Relaxed structures from a DFT study of the reaction SiH2(g) → SiH2* (addition to dangling bonds; the Si atom bridges the two sites) at the two atoms of the upper terrace's last dimer (bare Si and bare Si) on otherwise H-covered Si(001)-2×1 with rebonded SB steps

They can include metastable forms and reference structures, such as a clean host or a free molecule. Learned potentials proposed many of the starting structures, and made any amorphous part.

A slab (H92Si205), relaxed in r2SCAN+rVV10 with the first 128 atoms held:
297
Lattice="15.3748 0 0 0 30.7495 0 0 0 25" pbc="T T F"
H 1.922 0.789 6
H 5.766 0.789 6
H 9.609 0.789 6
H 13.453 0.789 6
H 1.922 3.055 6
H 5.766 3.055 6
H 9.609 3.055 6
H 13.453 3.055 6
H 1.922 4.633 6
H 5.766 4.633 6
H 9.609 4.633 6
H 13.453 4.633 6
H 1.922 6.899 6
H 5.766 6.899 6
H 9.609 6.899 6
H 13.453 6.899 6
H 1.922 8.476 6
H 5.766 8.476 6
H 9.609 8.476 6
H 13.453 8.476 6
H 1.922 10.742 6
H 5.766 10.742 6
H 9.609 10.742 6
H 13.453 10.742 6
H 1.922 12.32 6
H 5.766 12.32 6
H 9.609 12.32 6
H 13.453 12.32 6
H 1.922 14.586 6
H 5.766 14.586 6
H 9.609 14.586 6
H 13.453 14.586 6
H 1.922 16.164 6
H 5.766 16.164 6
H 9.609 16.164 6
H 13.453 16.164 6
H 1.922 18.43 6
H 5.766 18.43 6
H 9.609 18.43 6
H 13.453 18.43 6
H 1.922 20.007 6
H 5.766 20.007 6
H 9.609 20.007 6
H 13.453 20.007 6
H 1.922 22.273 6
H 5.766 22.273 6
H 9.609 22.273 6
H 13.453 22.273 6
H 1.922 23.851 6
H 5.766 23.851 6
H 9.609 23.851 6
H 13.453 23.851 6
H 1.922 26.117 6
H 5.766 26.117 6
H 9.609 26.117 6
H 13.453 26.117 6
H 1.922 27.695 6
H 5.766 27.695 6
H 9.609 27.695 6
H 13.453 27.695 6
H 1.922 29.961 6
H 5.766 29.961 6
H 9.609 29.961 6
H 13.453 29.961 6
Si 1.922 1.922 6.968
Si 5.766 1.922 6.968
Si 9.609 1.922 6.968
Si 13.453 1.922 6.968
Si 1.922 5.766 6.968
Si 5.766 5.766 6.968
Si 9.609 5.766 6.968
Si 13.453 5.766 6.968
Si 1.922 9.609 6.968
Si 5.766 9.609 6.968
Si 9.609 9.609 6.968
Si 13.453 9.609 6.968
Si 1.922 13.453 6.968
Si 5.766 13.453 6.968
Si 9.609 13.453 6.968
Si 13.453 13.453 6.968
Si 1.922 17.297 6.968
Si 5.766 17.297 6.968
Si 9.609 17.297 6.968
Si 13.453 17.297 6.968
Si 1.922 21.14 6.968
Si 5.766 21.14 6.968
Si 9.609 21.14 6.968
Si 13.453 21.14 6.968
Si 1.922 24.984 6.968
Si 5.766 24.984 6.968
Si 9.609 24.984 6.968
Si 13.453 24.984 6.968
Si 1.922 28.828 6.968
Si 5.766 28.828 6.968
Si 9.609 28.828 6.968
Si 13.453 28.828 6.968
Si 0 1.922 8.327
Si 3.844 1.922 8.327
Si 7.687 1.922 8.327
Si 11.531 1.922 8.327
Si 0 5.766 8.327
Si 3.844 5.766 8.327
Si 7.687 5.766 8.327
Si 11.531 5.766 8.327
Si 0 9.609 8.327
Si 3.844 9.609 8.327
Si 7.687 9.609 8.327
Si 11.531 9.609 8.327
Si 0 13.453 8.327
Si 3.844 13.453 8.327
Si 7.687 13.453 8.327
Si 11.531 13.453 8.327
Si 0 17.297 8.327
Si 3.844 17.297 8.327
Si 7.687 17.297 8.327
Si 11.531 17.297 8.327
Si 0 21.14 8.327
Si 3.844 21.14 8.327
Si 7.687 21.14 8.327
Si 11.531 21.14 8.327
Si 0 24.984 8.327
Si 3.844 24.984 8.327
Si 7.687 24.984 8.327
Si 11.531 24.984 8.327
Si 0 28.828 8.327
Si 3.844 28.828 8.327
Si 7.687 28.828 8.327
Si 11.531 28.828 8.327
Si 0 3.844 9.63
Si 3.843 3.844 9.63
Si 7.688 3.843 9.63
Si 11.531 3.843 9.63
Si 3.863 11.526 9.615
Si 7.669 11.525 9.614
Si 11.55 11.525 9.614
Si 15.356 11.526 9.615
Si 3.863 26.911 9.615
Si 7.668 26.911 9.615
Si 11.551 26.911 9.615
Si 15.355 26.911 9.615
Si 3.871 15.38 9.672
Si 7.669 15.38 9.674
Si 11.549 15.38 9.674
Si 15.348 15.38 9.672
Si 3.876 19.22 9.709
Si 7.654 19.22 9.709
Si 11.564 19.22 9.709
Si 15.343 19.22 9.71
Si 3.868 23.057 9.669
Si 7.662 23.057 9.668
Si 11.556 23.057 9.668
Si 15.35 23.057 9.669
Si -0.001 7.717 9.793
Si 3.845 7.717 9.792
Si 7.685 7.716 9.793
Si 11.533 7.717 9.793
Si 3.845 30.719 9.794
Si 7.685 30.719 9.794
Si 11.533 30.719 9.794
Si 15.373 30.719 9.794
Si 1.922 3.843 10.944
Si 5.766 3.842 10.944
Si 9.609 3.841 10.944
Si 13.453 3.842 10.944
Si 1.922 11.497 10.869
Si 9.609 11.487 10.866
Si 1.922 26.94 10.869
Si 9.609 26.943 10.868
Si 5.766 11.576 10.955
Si 13.453 11.576 10.956
Si 1.922 15.381 10.953
Si 9.609 15.378 10.975
Si 1.922 19.219 11.006
Si 9.609 19.226 11.003
Si 1.922 23.057 10.953
Si 9.609 23.061 10.951
Si 5.765 26.859 10.957
Si 13.453 26.859 10.957
Si 5.771 15.429 11.077
Si 13.448 15.428 11.077
Si 5.765 23.012 11.072
Si 13.453 23.012 11.072
Si 1.922 7.756 11.233
Si 5.764 7.772 11.241
Si 9.609 7.75 11.232
Si 13.455 7.773 11.241
Si 5.765 19.224 11.171
Si 13.454 19.224 11.171
Si 1.922 30.679 11.234
Si 5.765 30.66 11.244
Si 9.609 30.68 11.233
Si 13.453 30.66 11.244
Si 1.923 13.393 12.161
Si 9.61 13.378 12.17
Si 1.922 25.044 12.161
Si 9.609 25.048 12.16
Si 5.766 13.465 12.338
Si 13.455 13.465 12.338
Si 1.922 17.27 12.304
Si 9.609 17.282 12.312
Si 1.922 21.169 12.304
Si 9.609 21.175 12.302
Si 5.766 24.969 12.338
Si 13.453 24.969 12.338
Si 1.922 2.009 12.428
Si 5.765 2.003 12.426
Si 9.609 2.009 12.429
Si 13.453 2.003 12.426
Si 1.922 5.677 12.428
Si 5.765 5.682 12.426
Si 9.609 5.673 12.428
Si 13.453 5.682 12.426
Si 1.922 9.847 12.524
Si 9.609 9.836 12.52
Si 1.922 28.589 12.525
Si 9.609 28.592 12.523
Si 5.761 9.87 12.553
Si 13.458 9.87 12.553
Si 5.763 17.282 12.555
Si 13.457 17.281 12.555
Si 5.766 21.169 12.556
Si 13.453 21.169 12.556
Si 5.765 28.56 12.558
Si 13.454 28.56 12.558
Si -0.001 2.637 13.642
Si 3.845 2.637 13.642
Si 7.686 2.637 13.642
Si 11.533 2.637 13.642
Si -0.001 5.048 13.642
Si 3.845 5.048 13.642
Si 7.686 5.047 13.641
Si 11.533 5.047 13.641
Si 0.064 13.131 13.568
Si 3.782 13.131 13.568
Si 7.749 13.096 13.56
Si 11.472 13.095 13.561
Si 0.062 25.305 13.567
Si 3.781 25.305 13.567
Si 7.75 25.312 13.566
Si 11.469 25.312 13.566
Si 0.024 10.632 13.735
Si 3.82 10.632 13.735
Si 7.705 10.607 13.734
Si 11.513 10.606 13.734
Si 0.024 27.803 13.736
Si 3.82 27.803 13.736
Si 7.711 27.808 13.734
Si 11.507 27.808 13.735
Si 0.117 17.183 13.805
Si 3.728 17.183 13.805
Si 7.798 17.227 13.806
Si 11.421 17.226 13.806
Si 0.116 21.258 13.804
Si 3.728 21.258 13.804
Si 7.804 21.275 13.803
Si 11.415 21.274 13.803
Si 8.388 15.088 14.807
Si 10.814 15.088 14.791
Si 0.712 15.067 14.9
Si 3.134 15.067 14.9
Si 0.712 23.371 14.901
Si 3.132 23.371 14.901
Si 8.399 23.384 14.901
Si 10.819 23.384 14.901
H 0 2.111 15.039
H 3.844 2.111 15.039
H 7.686 2.11 15.039
H 11.532 2.11 15.039
H -0.001 5.574 15.039
H 3.845 5.575 15.039
H 7.687 5.574 15.039
H 11.532 5.574 15.039
Si 0.715 19.221 14.981
Si 3.129 19.221 14.981
Si 8.401 19.252 14.994
Si 10.816 19.251 14.994
H 0.039 10.139 15.144
H 3.806 10.139 15.144
H 7.721 10.116 15.144
H 11.497 10.116 15.144
H 0.039 28.295 15.146
H 3.804 28.295 15.146
H 7.727 28.299 15.144
H 11.491 28.299 15.144
H 0.23 15.068 16.314
H 3.616 15.068 16.314
H 0.227 23.371 16.314
H 3.616 23.371 16.314
H 7.912 23.38 16.313
H 11.306 23.38 16.313
H 0.221 19.221 16.391
H 3.623 19.221 16.391
H 7.905 19.248 16.403
H 11.313 19.247 16.403
Si 9.616 15.098 16.788
H 9.618 13.875 17.63
H 9.615 16.328 17.623

A slab (H92Si205), relaxed in r2SCAN+rVV10 with the first 128 atoms held:
297
Lattice="15.3748 0 0 0 30.7495 0 0 0 25" pbc="T T F"
H 1.922 0.789 6
H 5.766 0.789 6
H 9.609 0.789 6
H 13.453 0.789 6
H 1.922 3.055 6
H 5.766 3.055 6
H 9.609 3.055 6
H 13.453 3.055 6
H 1.922 4.633 6
H 5.766 4.633 6
H 9.609 4.633 6
H 13.453 4.633 6
H 1.922 6.899 6
H 5.766 6.899 6
H 9.609 6.899 6
H 13.453 6.899 6
H 1.922 8.476 6
H 5.766 8.476 6
H 9.609 8.476 6
H 13.453 8.476 6
H 1.922 10.742 6
H 5.766 10.742 6
H 9.609 10.742 6
H 13.453 10.742 6
H 1.922 12.32 6
H 5.766 12.32 6
H 9.609 12.32 6
H 13.453 12.32 6
H 1.922 14.586 6
H 5.766 14.586 6
H 9.609 14.586 6
H 13.453 14.586 6
H 1.922 16.164 6
H 5.766 16.164 6
H 9.609 16.164 6
H 13.453 16.164 6
H 1.922 18.43 6
H 5.766 18.43 6
H 9.609 18.43 6
H 13.453 18.43 6
H 1.922 20.007 6
H 5.766 20.007 6
H 9.609 20.007 6
H 13.453 20.007 6
H 1.922 22.273 6
H 5.766 22.273 6
H 9.609 22.273 6
H 13.453 22.273 6
H 1.922 23.851 6
H 5.766 23.851 6
H 9.609 23.851 6
H 13.453 23.851 6
H 1.922 26.117 6
H 5.766 26.117 6
H 9.609 26.117 6
H 13.453 26.117 6
H 1.922 27.695 6
H 5.766 27.695 6
H 9.609 27.695 6
H 13.453 27.695 6
H 1.922 29.961 6
H 5.766 29.961 6
H 9.609 29.961 6
H 13.453 29.961 6
Si 1.922 1.922 6.968
Si 5.766 1.922 6.968
Si 9.609 1.922 6.968
Si 13.453 1.922 6.968
Si 1.922 5.766 6.968
Si 5.766 5.766 6.968
Si 9.609 5.766 6.968
Si 13.453 5.766 6.968
Si 1.922 9.609 6.968
Si 5.766 9.609 6.968
Si 9.609 9.609 6.968
Si 13.453 9.609 6.968
Si 1.922 13.453 6.968
Si 5.766 13.453 6.968
Si 9.609 13.453 6.968
Si 13.453 13.453 6.968
Si 1.922 17.297 6.968
Si 5.766 17.297 6.968
Si 9.609 17.297 6.968
Si 13.453 17.297 6.968
Si 1.922 21.14 6.968
Si 5.766 21.14 6.968
Si 9.609 21.14 6.968
Si 13.453 21.14 6.968
Si 1.922 24.984 6.968
Si 5.766 24.984 6.968
Si 9.609 24.984 6.968
Si 13.453 24.984 6.968
Si 1.922 28.828 6.968
Si 5.766 28.828 6.968
Si 9.609 28.828 6.968
Si 13.453 28.828 6.968
Si 0 1.922 8.327
Si 3.844 1.922 8.327
Si 7.687 1.922 8.327
Si 11.531 1.922 8.327
Si 0 5.766 8.327
Si 3.844 5.766 8.327
Si 7.687 5.766 8.327
Si 11.531 5.766 8.327
Si 0 9.609 8.327
Si 3.844 9.609 8.327
Si 7.687 9.609 8.327
Si 11.531 9.609 8.327
Si 0 13.453 8.327
Si 3.844 13.453 8.327
Si 7.687 13.453 8.327
Si 11.531 13.453 8.327
Si 0 17.297 8.327
Si 3.844 17.297 8.327
Si 7.687 17.297 8.327
Si 11.531 17.297 8.327
Si 0 21.14 8.327
Si 3.844 21.14 8.327
Si 7.687 21.14 8.327
Si 11.531 21.14 8.327
Si 0 24.984 8.327
Si 3.844 24.984 8.327
Si 7.687 24.984 8.327
Si 11.531 24.984 8.327
Si 0 28.828 8.327
Si 3.844 28.828 8.327
Si 7.687 28.828 8.327
Si 11.531 28.828 8.327
Si 0 3.844 9.63
Si 3.844 3.844 9.63
Si 7.688 3.843 9.63
Si 11.531 3.843 9.63
Si 3.863 11.526 9.615
Si 7.669 11.525 9.614
Si 11.55 11.525 9.614
Si 15.356 11.526 9.615
Si 3.863 26.911 9.615
Si 7.668 26.911 9.615
Si 11.551 26.911 9.615
Si 15.355 26.911 9.615
Si 3.871 15.38 9.672
Si 7.67 15.381 9.674
Si 11.549 15.38 9.674
Si 15.347 15.381 9.672
Si 3.876 19.22 9.709
Si 7.655 19.22 9.709
Si 11.564 19.22 9.709
Si 15.343 19.22 9.71
Si 3.868 23.057 9.669
Si 7.662 23.057 9.668
Si 11.556 23.057 9.668
Si 15.35 23.057 9.669
Si -0.001 7.717 9.792
Si 3.845 7.717 9.792
Si 7.685 7.716 9.793
Si 11.533 7.717 9.793
Si 3.846 30.719 9.794
Si 7.685 30.719 9.794
Si 11.533 30.719 9.794
Si 15.373 30.719 9.794
Si 1.922 3.843 10.944
Si 5.766 3.842 10.944
Si 9.609 3.841 10.944
Si 13.453 3.842 10.944
Si 1.922 11.497 10.869
Si 9.609 11.488 10.866
Si 1.922 26.94 10.869
Si 9.609 26.943 10.868
Si 5.766 11.575 10.955
Si 13.452 11.576 10.956
Si 1.922 15.381 10.954
Si 9.609 15.378 10.975
Si 1.922 19.219 11.006
Si 9.609 19.226 11.003
Si 1.922 23.057 10.953
Si 9.609 23.061 10.951
Si 5.765 26.859 10.957
Si 13.453 26.859 10.957
Si 5.771 15.428 11.077
Si 13.448 15.429 11.077
Si 5.765 23.012 11.072
Si 13.453 23.012 11.072
Si 1.922 7.756 11.233
Si 5.763 7.772 11.241
Si 9.609 7.75 11.232
Si 13.455 7.773 11.241
Si 5.765 19.224 11.171
Si 13.454 19.223 11.171
Si 1.922 30.679 11.234
Si 5.765 30.66 11.244
Si 9.609 30.68 11.233
Si 13.453 30.66 11.244
Si 1.922 13.393 12.161
Si 9.609 13.379 12.171
Si 1.922 25.044 12.161
Si 9.609 25.048 12.16
Si 5.765 13.465 12.338
Si 13.455 13.465 12.338
Si 1.922 17.27 12.304
Si 9.609 17.282 12.312
Si 1.922 21.169 12.304
Si 9.609 21.175 12.302
Si 5.766 24.969 12.338
Si 13.453 24.969 12.338
Si 1.922 2.009 12.428
Si 5.765 2.003 12.426
Si 9.609 2.009 12.429
Si 13.453 2.003 12.426
Si 1.922 5.677 12.428
Si 5.765 5.682 12.426
Si 9.609 5.673 12.428
Si 13.453 5.682 12.426
Si 1.922 9.847 12.524
Si 9.609 9.836 12.52
Si 1.922 28.589 12.525
Si 9.609 28.592 12.523
Si 5.761 9.87 12.553
Si 13.458 9.87 12.553
Si 5.762 17.281 12.554
Si 13.456 17.281 12.555
Si 5.766 21.169 12.556
Si 13.453 21.169 12.556
Si 5.765 28.56 12.558
Si 13.454 28.56 12.558
Si -0.001 2.637 13.642
Si 3.845 2.637 13.642
Si 7.686 2.637 13.642
Si 11.533 2.637 13.642
Si -0.001 5.048 13.642
Si 3.845 5.048 13.642
Si 7.686 5.048 13.641
Si 11.533 5.047 13.641
Si 0.063 13.131 13.568
Si 3.781 13.131 13.568
Si 7.747 13.095 13.561
Si 11.472 13.095 13.56
Si 0.062 25.305 13.567
Si 3.781 25.305 13.567
Si 7.75 25.312 13.565
Si 11.469 25.312 13.566
Si 0.024 10.632 13.735
Si 3.82 10.631 13.735
Si 7.705 10.606 13.735
Si 11.513 10.606 13.734
Si 0.024 27.803 13.736
Si 3.82 27.803 13.736
Si 7.711 27.808 13.734
Si 11.507 27.808 13.735
Si 0.117 17.183 13.805
Si 3.728 17.183 13.805
Si 7.797 17.228 13.806
Si 11.421 17.226 13.806
Si 0.116 21.258 13.804
Si 3.728 21.258 13.804
Si 7.804 21.275 13.803
Si 11.415 21.274 13.803
Si 8.394 15.088 14.8
Si 10.821 15.085 14.796
Si 0.713 15.067 14.9
Si 3.134 15.067 14.9
Si 0.712 23.371 14.901
Si 3.132 23.371 14.901
Si 8.399 23.385 14.901
Si 10.819 23.384 14.901
H 0 2.111 15.039
H 3.844 2.111 15.039
H 7.686 2.11 15.039
H 11.532 2.11 15.039
H -0.001 5.575 15.039
H 3.845 5.575 15.039
H 7.687 5.574 15.039
H 11.532 5.574 15.039
Si 0.715 19.221 14.981
Si 3.129 19.221 14.981
Si 8.402 19.252 14.994
Si 10.817 19.251 14.994
H 0.039 10.139 15.144
H 3.806 10.139 15.144
H 7.721 10.115 15.144
H 11.498 10.116 15.144
H 0.039 28.295 15.146
H 3.804 28.295 15.146
H 7.727 28.299 15.144
H 11.491 28.299 15.144
H 0.23 15.068 16.314
H 3.616 15.068 16.314
H 0.227 23.371 16.314
H 3.616 23.371 16.314
H 7.912 23.38 16.313
H 11.306 23.38 16.313
H 0.221 19.221 16.391
H 3.623 19.221 16.391
H 7.905 19.248 16.403
H 11.313 19.248 16.403
Si 9.612 15.09 16.788
H 9.614 13.857 17.615
H 9.62 16.312 17.634

A slab (H90Si204), relaxed in r2SCAN+rVV10 with the first 128 atoms held:
294
Lattice="15.3748 0 0 0 30.7495 0 0 0 25" pbc="T T F"
H 1.922 0.789 6
H 5.766 0.789 6
H 9.609 0.789 6
H 13.453 0.789 6
H 1.922 3.055 6
H 5.766 3.055 6
H 9.609 3.055 6
H 13.453 3.055 6
H 1.922 4.633 6
H 5.766 4.633 6
H 9.609 4.633 6
H 13.453 4.633 6
H 1.922 6.899 6
H 5.766 6.899 6
H 9.609 6.899 6
H 13.453 6.899 6
H 1.922 8.476 6
H 5.766 8.476 6
H 9.609 8.476 6
H 13.453 8.476 6
H 1.922 10.742 6
H 5.766 10.742 6
H 9.609 10.742 6
H 13.453 10.742 6
H 1.922 12.32 6
H 5.766 12.32 6
H 9.609 12.32 6
H 13.453 12.32 6
H 1.922 14.586 6
H 5.766 14.586 6
H 9.609 14.586 6
H 13.453 14.586 6
H 1.922 16.164 6
H 5.766 16.164 6
H 9.609 16.164 6
H 13.453 16.164 6
H 1.922 18.43 6
H 5.766 18.43 6
H 9.609 18.43 6
H 13.453 18.43 6
H 1.922 20.007 6
H 5.766 20.007 6
H 9.609 20.007 6
H 13.453 20.007 6
H 1.922 22.273 6
H 5.766 22.273 6
H 9.609 22.273 6
H 13.453 22.273 6
H 1.922 23.851 6
H 5.766 23.851 6
H 9.609 23.851 6
H 13.453 23.851 6
H 1.922 26.117 6
H 5.766 26.117 6
H 9.609 26.117 6
H 13.453 26.117 6
H 1.922 27.695 6
H 5.766 27.695 6
H 9.609 27.695 6
H 13.453 27.695 6
H 1.922 29.961 6
H 5.766 29.961 6
H 9.609 29.961 6
H 13.453 29.961 6
Si 1.922 1.922 6.968
Si 5.766 1.922 6.968
Si 9.609 1.922 6.968
Si 13.453 1.922 6.968
Si 1.922 5.766 6.968
Si 5.766 5.766 6.968
Si 9.609 5.766 6.968
Si 13.453 5.766 6.968
Si 1.922 9.609 6.968
Si 5.766 9.609 6.968
Si 9.609 9.609 6.968
Si 13.453 9.609 6.968
Si 1.922 13.453 6.968
Si 5.766 13.453 6.968
Si 9.609 13.453 6.968
Si 13.453 13.453 6.968
Si 1.922 17.297 6.968
Si 5.766 17.297 6.968
Si 9.609 17.297 6.968
Si 13.453 17.297 6.968
Si 1.922 21.14 6.968
Si 5.766 21.14 6.968
Si 9.609 21.14 6.968
Si 13.453 21.14 6.968
Si 1.922 24.984 6.968
Si 5.766 24.984 6.968
Si 9.609 24.984 6.968
Si 13.453 24.984 6.968
Si 1.922 28.828 6.968
Si 5.766 28.828 6.968
Si 9.609 28.828 6.968
Si 13.453 28.828 6.968
Si 0 1.922 8.327
Si 3.844 1.922 8.327
Si 7.687 1.922 8.327
Si 11.531 1.922 8.327
Si 0 5.766 8.327
Si 3.844 5.766 8.327
Si 7.687 5.766 8.327
Si 11.531 5.766 8.327
Si 0 9.609 8.327
Si 3.844 9.609 8.327
Si 7.687 9.609 8.327
Si 11.531 9.609 8.327
Si 0 13.453 8.327
Si 3.844 13.453 8.327
Si 7.687 13.453 8.327
Si 11.531 13.453 8.327
Si 0 17.297 8.327
Si 3.844 17.297 8.327
Si 7.687 17.297 8.327
Si 11.531 17.297 8.327
Si 0 21.14 8.327
Si 3.844 21.14 8.327
Si 7.687 21.14 8.327
Si 11.531 21.14 8.327
Si 0 24.984 8.327
Si 3.844 24.984 8.327
Si 7.687 24.984 8.327
Si 11.531 24.984 8.327
Si 0 28.828 8.327
Si 3.844 28.828 8.327
Si 7.687 28.828 8.327
Si 11.531 28.828 8.327
Si 0 3.843 9.63
Si 3.844 3.843 9.63
Si 7.688 3.843 9.63
Si 11.531 3.843 9.63
Si 3.859 11.526 9.616
Si 7.661 11.523 9.611
Si 11.544 11.526 9.616
Si 15.35 11.527 9.617
Si 3.863 26.911 9.615
Si 7.668 26.911 9.615
Si 11.551 26.911 9.615
Si 15.356 26.911 9.615
Si 3.874 15.38 9.673
Si 7.673 15.38 9.675
Si 11.553 15.381 9.673
Si 15.349 15.381 9.671
Si 3.875 19.22 9.71
Si 7.654 19.221 9.708
Si 11.563 19.22 9.709
Si 15.34 19.219 9.712
Si 3.869 23.057 9.669
Si 7.663 23.057 9.668
Si 11.557 23.058 9.668
Si 15.351 23.057 9.668
Si -0.001 7.716 9.793
Si 3.843 7.715 9.791
Si 7.687 7.716 9.793
Si 11.535 7.715 9.792
Si -0.002 30.719 9.794
Si 3.846 30.719 9.794
Si 7.685 30.719 9.794
Si 11.534 30.719 9.794
Si 1.922 3.843 10.944
Si 5.766 3.841 10.944
Si 9.61 3.84 10.944
Si 13.453 3.842 10.944
Si 1.918 11.496 10.869
Si 9.598 11.483 10.861
Si 9.61 23.066 10.95
Si 1.922 26.94 10.869
Si 9.61 26.946 10.867
Si 5.763 11.573 10.957
Si 13.447 11.575 10.96
Si 1.923 15.381 10.954
Si 9.616 15.375 10.974
Si 1.921 19.22 11.007
Si 9.608 19.234 11.001
Si 1.922 23.057 10.953
Si 5.766 26.859 10.957
Si 13.454 26.86 10.957
Si 5.776 15.427 11.081
Si 13.45 15.429 11.079
Si 5.766 23.013 11.073
Si 13.454 23.013 11.071
Si 9.614 7.745 11.23
Si 1.922 7.755 11.233
Si 5.762 7.767 11.236
Si 13.455 7.772 11.242
Si 5.765 19.226 11.172
Si 13.45 19.222 11.177
Si 1.922 30.679 11.233
Si 5.765 30.66 11.244
Si 9.61 30.681 11.232
Si 13.454 30.66 11.244
Si 1.92 13.392 12.161
Si 9.609 13.378 12.177
Si 1.923 25.044 12.161
Si 9.61 25.052 12.159
Si 5.759 13.461 12.342
Si 13.454 13.467 12.342
Si 1.921 17.27 12.304
Si 9.614 17.281 12.311
Si 1.922 21.169 12.304
Si 9.611 21.182 12.3
Si 5.767 24.97 12.339
Si 13.453 24.97 12.337
Si 1.922 2.009 12.428
Si 5.766 2.002 12.426
Si 9.61 2.008 12.429
Si 13.454 2.002 12.426
Si 1.922 5.676 12.429
Si 5.765 5.68 12.426
Si 9.611 5.671 12.427
Si 13.453 5.681 12.426
Si 1.921 9.846 12.523
Si 9.622 9.83 12.51
Si 5.756 9.861 12.549
Si 1.922 28.589 12.525
Si 9.61 28.595 12.522
Si 13.457 9.869 12.557
Si 5.759 17.282 12.557
Si 13.452 17.276 12.564
Si 5.768 21.171 12.559
Si 13.453 21.172 12.556
Si 5.765 28.561 12.557
Si 13.455 28.56 12.558
Si -0.001 2.637 13.642
Si 3.845 2.637 13.642
Si 7.686 2.636 13.641
Si 11.534 2.636 13.642
Si -0.001 5.048 13.642
Si 3.845 5.048 13.642
Si 7.686 5.047 13.641
Si 11.534 5.046 13.642
Si 0.063 13.13 13.569
Si 3.776 13.128 13.57
Si 7.73 13.053 13.572
Si 11.475 13.115 13.576
Si 0.063 25.305 13.567
Si 3.782 25.305 13.567
Si 7.752 25.318 13.565
Si 11.47 25.315 13.565
Si 0.024 10.631 13.736
Si 3.819 10.628 13.736
Si 7.711 10.567 13.723
Si 11.517 10.618 13.736
Si 0.024 27.804 13.736
Si 3.82 27.804 13.736
Si 7.712 27.811 13.733
Si 11.508 27.809 13.733
Si 0.117 17.182 13.806
Si 3.725 17.183 13.807
Si 11.417 17.2 13.823
Si 7.792 17.26 13.815
Si 0.116 21.259 13.804
Si 3.729 21.259 13.804
Si 7.808 21.289 13.803
Si 11.416 21.279 13.802
Si 8.594 15.09 14.497
Si 10.818 15.083 14.84
Si 0.711 15.067 14.901
Si 3.132 15.066 14.901
Si 0.712 23.372 14.901
Si 3.132 23.372 14.901
Si 8.402 23.395 14.901
Si 10.821 23.389 14.901
H 0 2.111 15.039
H 3.844 2.111 15.039
H 7.686 2.11 15.039
H 11.533 2.109 15.039
H 0 5.575 15.039
H 3.845 5.575 15.039
H 7.687 5.574 15.038
H 11.532 5.573 15.039
Si 0.714 19.222 14.982
Si 3.128 19.222 14.983
Si 8.418 19.279 14.998
Si 10.83 19.254 14.99
H 0.041 10.139 15.145
H 3.805 10.134 15.144
H 7.728 10.092 15.138
H 11.488 10.116 15.142
H 0.04 28.295 15.145
H 3.805 28.296 15.145
H 7.728 28.303 15.142
H 11.492 28.301 15.143
H 0.23 15.067 16.315
H 3.616 15.066 16.314
H 0.228 23.371 16.314
H 3.617 23.371 16.315
H 7.912 23.387 16.312
H 11.311 23.384 16.312
H 0.221 19.221 16.392
H 3.623 19.221 16.392
H 7.912 19.259 16.402
H 11.321 19.255 16.4
